Relaxed surfaces of WOsRu2 (Pmmn)

Miller indices refer to the conventional cell with roughly a = 5.5 Å, b = 4.4 Å, c = 4.8 Å. A slab's termination, or an adsorbate's site, needn't be the most stable one. Unless it was free, the lattice is the bulk crystal's, which may come from another functional.

A (001) slab (4 Os, 8 Ru and 4 W atoms), relaxed in RPBE:
16
Lattice="4.3981 0 0 0 5.5521 0 0 0 22.7053" pbc="T T F"
Ru 1.1 2.789 7.454
Ru 1.1 5.539 7.454
Os 3.299 4.164 8.145
W 3.299 1.388 8.227
Os 1.1 1.388 9.741
W 1.1 4.164 9.726
Ru 3.299 2.777 10.516
Ru 3.299 5.551 10.516
Ru 1.1 0.001 12.189
Ru 1.1 2.775 12.189
W 3.299 1.388 12.979
Os 3.299 4.164 12.964
W 1.1 4.164 14.479
Os 1.1 1.388 14.561
Ru 3.299 0.013 15.251
Ru 3.299 2.763 15.251

A (001) slab with N added as an adsorbate (1 N, 8 Os, 16 Ru and 8 W atoms), relaxed in RPBE with the first 16 atoms held:
33
Lattice="4.3981 5.5521 0 -4.3981 5.5521 0 0 0 22.7053" pbc="T T F"
Ru 1.1 2.789 6.204
Ru -3.299 5.539 6.204
Ru 1.1 5.539 6.204
Ru 1.1 8.342 6.204
Os -1.1 4.164 6.895
Os 3.299 4.164 6.895
W -1.1 1.388 6.977
W -1.1 6.94 6.977
Os 1.1 1.388 8.491
W -3.299 4.164 8.476
W 1.1 4.164 8.476
Os 1.1 6.94 8.491
Ru -1.1 2.777 9.266
Ru -1.1 5.551 9.266
Ru 3.299 5.551 9.266
Ru -1.1 8.329 9.266
Ru 1.089 2.765 10.934
Ru -3.29 5.551 10.947
Ru 1.089 5.563 10.934
Ru 1.108 8.329 10.947
W -1.091 1.386 11.702
Os -1.111 4.164 11.741
Os 3.269 4.164 11.682
W -1.091 6.942 11.702
W 1.148 4.164 13.217
Os 1.101 1.408 13.282
Os 1.101 6.92 13.282
W 1.036 9.716 13.326
Ru -1.062 2.742 14.049
Ru -1.062 5.586 14.049
Ru 3.284 5.598 13.974
Ru -1.114 8.282 13.974
N -2.125 4.164 14.862

A (001) slab with N added as an adsorbate (1 N, 8 Os, 16 Ru and 8 W atoms), relaxed in RPBE with the first 16 atoms held:
33
Lattice="4.3981 5.5521 0 -4.3981 5.5521 0 0 0 22.7053" pbc="T T F"
Ru 1.1 2.789 6.204
Ru -3.299 5.539 6.204
Ru 1.1 5.539 6.204
Ru 1.1 8.342 6.204
Os -1.1 4.164 6.895
Os 3.299 4.164 6.895
W -1.1 1.388 6.977
W -1.1 6.94 6.977
Os 1.1 1.388 8.491
W -3.299 4.164 8.476
W 1.1 4.164 8.476
Os 1.1 6.94 8.491
Ru -1.1 2.777 9.266
Ru -1.1 5.551 9.266
Ru 3.299 5.551 9.266
Ru -1.1 8.329 9.266
Ru 1.1 2.787 10.937
Ru -3.298 5.554 10.924
Ru 1.098 5.56 10.931
Ru 1.1 8.321 10.922
W -1.094 1.393 11.731
Os -1.106 4.167 11.718
W -1.104 6.945 11.732
Os -1.092 9.719 11.717
W 1.101 4.221 13.238
Os 1.093 1.514 13.346
Os 1.1 6.899 13.314
W 1.095 9.588 13.295
Ru -1.1 2.762 13.995
Ru -1.125 5.559 14.01
Ru 3.325 5.559 14.013
Ru -1.1 8.313 13.996
N -3.285 5.537 14.574

A (001) slab with O added as an adsorbate (1 O, 8 Os, 16 Ru and 8 W atoms), relaxed in RPBE with the first 16 atoms held:
33
Lattice="4.3981 5.5521 0 -4.3981 5.5521 0 0 0 22.7053" pbc="T T F"
Ru 1.1 2.789 6.204
Ru -3.299 5.539 6.204
Ru 1.1 5.539 6.204
Ru 1.1 8.342 6.204
Os -1.1 4.164 6.895
Os 3.299 4.164 6.895
W -1.1 1.388 6.977
W -1.1 6.94 6.977
Os 1.1 1.388 8.491
W -3.299 4.164 8.476
W 1.1 4.164 8.476
Os 1.1 6.94 8.491
Ru -1.1 2.777 9.266
Ru -1.1 5.551 9.266
Ru 3.299 5.551 9.266
Ru -1.1 8.329 9.266
Ru 1.092 2.766 10.937
Ru 1.092 5.563 10.937
Ru -3.292 5.549 10.954
Ru 1.106 8.332 10.954
W -1.087 1.391 11.716
Os -1.104 4.164 11.728
Os 3.286 4.164 11.678
W -1.087 6.937 11.716
W 1.134 4.164 13.218
Os 1.088 1.409 13.29
Os 1.088 6.919 13.29
W 1.044 9.716 13.309
Ru -1.052 2.755 14.036
Ru -1.052 5.573 14.036
Ru 3.274 5.593 13.973
Ru -1.124 8.288 13.973
O -2.251 4.164 14.958

A (001) slab with O added as an adsorbate (1 O, 8 Os, 16 Ru and 8 W atoms), relaxed in RPBE with the first 16 atoms held:
33
Lattice="4.3981 5.5521 0 -4.3981 5.5521 0 0 0 22.7053" pbc="T T F"
Ru 1.1 2.789 6.204
Ru -3.299 5.539 6.204
Ru 1.1 5.539 6.204
Ru 1.1 8.342 6.204
Os -1.1 4.164 6.895
Os 3.299 4.164 6.895
W -1.1 1.388 6.977
W -1.1 6.94 6.977
Os 1.1 1.388 8.491
W -3.299 4.164 8.476
W 1.1 4.164 8.476
Os 1.1 6.94 8.491
Ru -1.1 2.777 9.266
Ru -1.1 5.551 9.266
Ru 3.299 5.551 9.266
Ru -1.1 8.329 9.266
Ru 1.101 2.773 10.939
Ru -3.296 5.545 10.935
Ru 1.101 5.546 10.931
Ru 1.101 8.307 10.911
W -1.1 1.392 11.726
Os -1.111 4.154 11.717
W -1.093 6.944 11.726
Os -1.083 9.707 11.717
W 1.102 4.155 13.229
Os 1.101 1.421 13.291
Os 1.102 6.936 13.293
W 1.101 9.695 13.316
Ru -1.098 2.755 14.002
Ru -1.102 5.577 14.004
Ru 3.302 5.577 14.007
Ru -1.092 8.309 14.003
O -3.28 5.432 14.845

A (010) slab (4 Os, 8 Ru and 4 W atoms), relaxed in RPBE:
16
Lattice="4.7974 0 0 0 5.5521 0 0 0 21.3371" pbc="T T F"
Ru 3.971 0.037 7.412
Ru 3.971 2.739 7.412
Os 1.578 1.388 7.46
W 1.599 4.164 7.501
W 3.177 1.388 9.517
Ru 0.823 2.779 9.547
Os 3.2 4.164 9.504
Ru 0.823 5.549 9.547
Ru 3.975 0.003 11.79
Os 1.597 1.388 11.833
Ru 3.975 2.773 11.79
W 1.621 4.164 11.82
W 3.198 1.388 13.836
Ru 0.826 2.813 13.925
Os 3.219 4.164 13.877
Ru 0.826 5.515 13.925

A (010) slab with N added as an adsorbate (1 N, 8 Os, 16 Ru and 8 W atoms), relaxed in RPBE with the first 16 atoms held:
33
Lattice="4.7974 5.5521 0 -4.7974 5.5521 0 0 0 21.3371" pbc="T T F"
Ru -0.826 2.739 6.162
Ru -0.826 5.589 6.162
Ru 3.971 5.589 6.162
Os -3.219 6.94 6.21
Os 1.578 6.94 6.21
Ru -0.826 8.291 6.162
W -3.198 4.164 6.251
W 1.599 4.164 6.251
Ru 0.823 2.779 8.297
Os -1.597 4.164 8.254
Os 3.2 4.164 8.254
Ru -3.975 5.549 8.297
Ru 0.823 5.549 8.297
W -1.621 6.94 8.267
W 3.177 6.94 8.267
Ru 0.823 8.331 8.297
Ru -0.836 2.78 10.536
Ru -0.816 5.557 10.527
Ru 3.97 5.554 10.508
Ru -0.81 8.329 10.533
W -3.191 4.178 10.556
W 1.612 4.16 10.564
Os -3.209 6.936 10.572
Os 1.585 6.936 10.576
Os 3.214 4.176 12.619
W 3.188 6.931 12.573
W -1.627 7.021 12.647
Ru 0.854 2.767 12.658
Os -1.632 4.106 12.679
Ru -4.054 5.529 12.656
Ru 0.901 5.533 12.726
Ru 0.845 8.401 12.656
N -0.844 5.553 13.708

A (010) slab with N added as an adsorbate (1 N, 8 Os, 16 Ru and 8 W atoms), relaxed in RPBE with the first 16 atoms held:
33
Lattice="4.7974 5.5521 0 -4.7974 5.5521 0 0 0 21.3371" pbc="T T F"
Ru -0.826 2.739 6.162
Ru -0.826 5.589 6.162
Ru 3.971 5.589 6.162
Os -3.219 6.94 6.21
Os 1.578 6.94 6.21
Ru -0.826 8.291 6.162
W -3.198 4.164 6.251
W 1.599 4.164 6.251
Ru 0.823 2.779 8.297
Os -1.597 4.164 8.254
Os 3.2 4.164 8.254
Ru -3.975 5.549 8.297
Ru 0.823 5.549 8.297
W -1.621 6.94 8.267
W 3.177 6.94 8.267
Ru 0.823 8.331 8.297
Ru -0.817 2.781 10.548
W 1.614 4.164 10.54
Ru -0.817 5.547 10.548
Ru 3.967 5.551 10.53
Ru -0.83 8.329 10.53
W -3.193 4.164 10.558
Os -3.205 6.934 10.566
Os 1.592 6.947 10.566
Os -1.671 4.164 12.64
W -1.577 6.879 12.574
W 3.22 7.001 12.574
Ru 0.805 2.768 12.715
Os 3.262 4.165 12.685
Ru -3.986 5.527 12.667
Ru 0.806 5.561 12.715
Ru 0.811 8.354 12.667
N 1.673 4.164 13.762

A (010) slab with O added as an adsorbate (1 O, 8 Os, 16 Ru and 8 W atoms), relaxed in RPBE with the first 16 atoms held:
33
Lattice="4.7974 5.5521 0 -4.7974 5.5521 0 0 0 21.3371" pbc="T T F"
Ru -0.826 2.739 6.162
Ru -0.826 5.589 6.162
Ru 3.971 5.589 6.162
Os -3.219 6.94 6.21
Os 1.578 6.94 6.21
Ru -0.826 8.291 6.162
W -3.198 4.164 6.251
W 1.599 4.164 6.251
Ru 0.823 2.779 8.297
Os -1.597 4.164 8.254
Os 3.2 4.164 8.254
Ru -3.975 5.549 8.297
Ru 0.823 5.549 8.297
W -1.621 6.94 8.267
W 3.177 6.94 8.267
Ru 0.823 8.331 8.297
Ru -0.82 2.774 10.527
Ru -0.831 5.556 10.512
Ru 3.981 5.558 10.528
W -3.189 4.167 10.569
W 1.615 4.176 10.562
Os -3.213 6.937 10.576
Os 1.589 6.938 10.575
Ru -0.838 8.334 10.55
Os -1.586 4.155 12.616
W -1.616 6.95 12.577
W 3.17 7.012 12.637
Ru 0.858 2.846 12.653
Os 3.159 4.096 12.674
Ru -3.873 5.536 12.73
Ru 0.745 5.525 12.654
Ru 0.859 8.325 12.664
O 3.924 5.606 13.822

A (010) slab with O added as an adsorbate (1 O, 8 Os, 16 Ru and 8 W atoms), relaxed in RPBE with the first 16 atoms held:
33
Lattice="4.7974 5.5521 0 -4.7974 5.5521 0 0 0 21.3371" pbc="T T F"
Ru -0.826 2.739 6.162
Ru -0.826 5.589 6.162
Ru 3.971 5.589 6.162
Os -3.219 6.94 6.21
Os 1.578 6.94 6.21
Ru -0.826 8.291 6.162
W -3.198 4.164 6.251
W 1.599 4.164 6.251
Ru 0.823 2.779 8.297
Os -1.597 4.164 8.254
Os 3.2 4.164 8.254
Ru -3.975 5.549 8.297
Ru 0.823 5.549 8.297
W -1.621 6.94 8.267
W 3.177 6.94 8.267
Ru 0.823 8.331 8.297
Ru -0.813 2.77 10.547
Ru -0.814 5.545 10.518
Ru 3.984 5.558 10.547
Ru -0.814 8.335 10.518
W -3.175 4.171 10.563
W 1.623 4.157 10.563
Os -3.204 6.94 10.566
Os 1.577 6.94 10.561
Os -1.562 4.099 12.618
Os 3.236 4.228 12.617
W -1.497 6.94 12.61
W 3.103 6.94 12.588
Ru 0.792 2.83 12.722
Ru -4.006 5.498 12.722
Ru 0.809 5.477 12.667
Ru 0.809 8.402 12.668
O -3.021 6.94 13.841
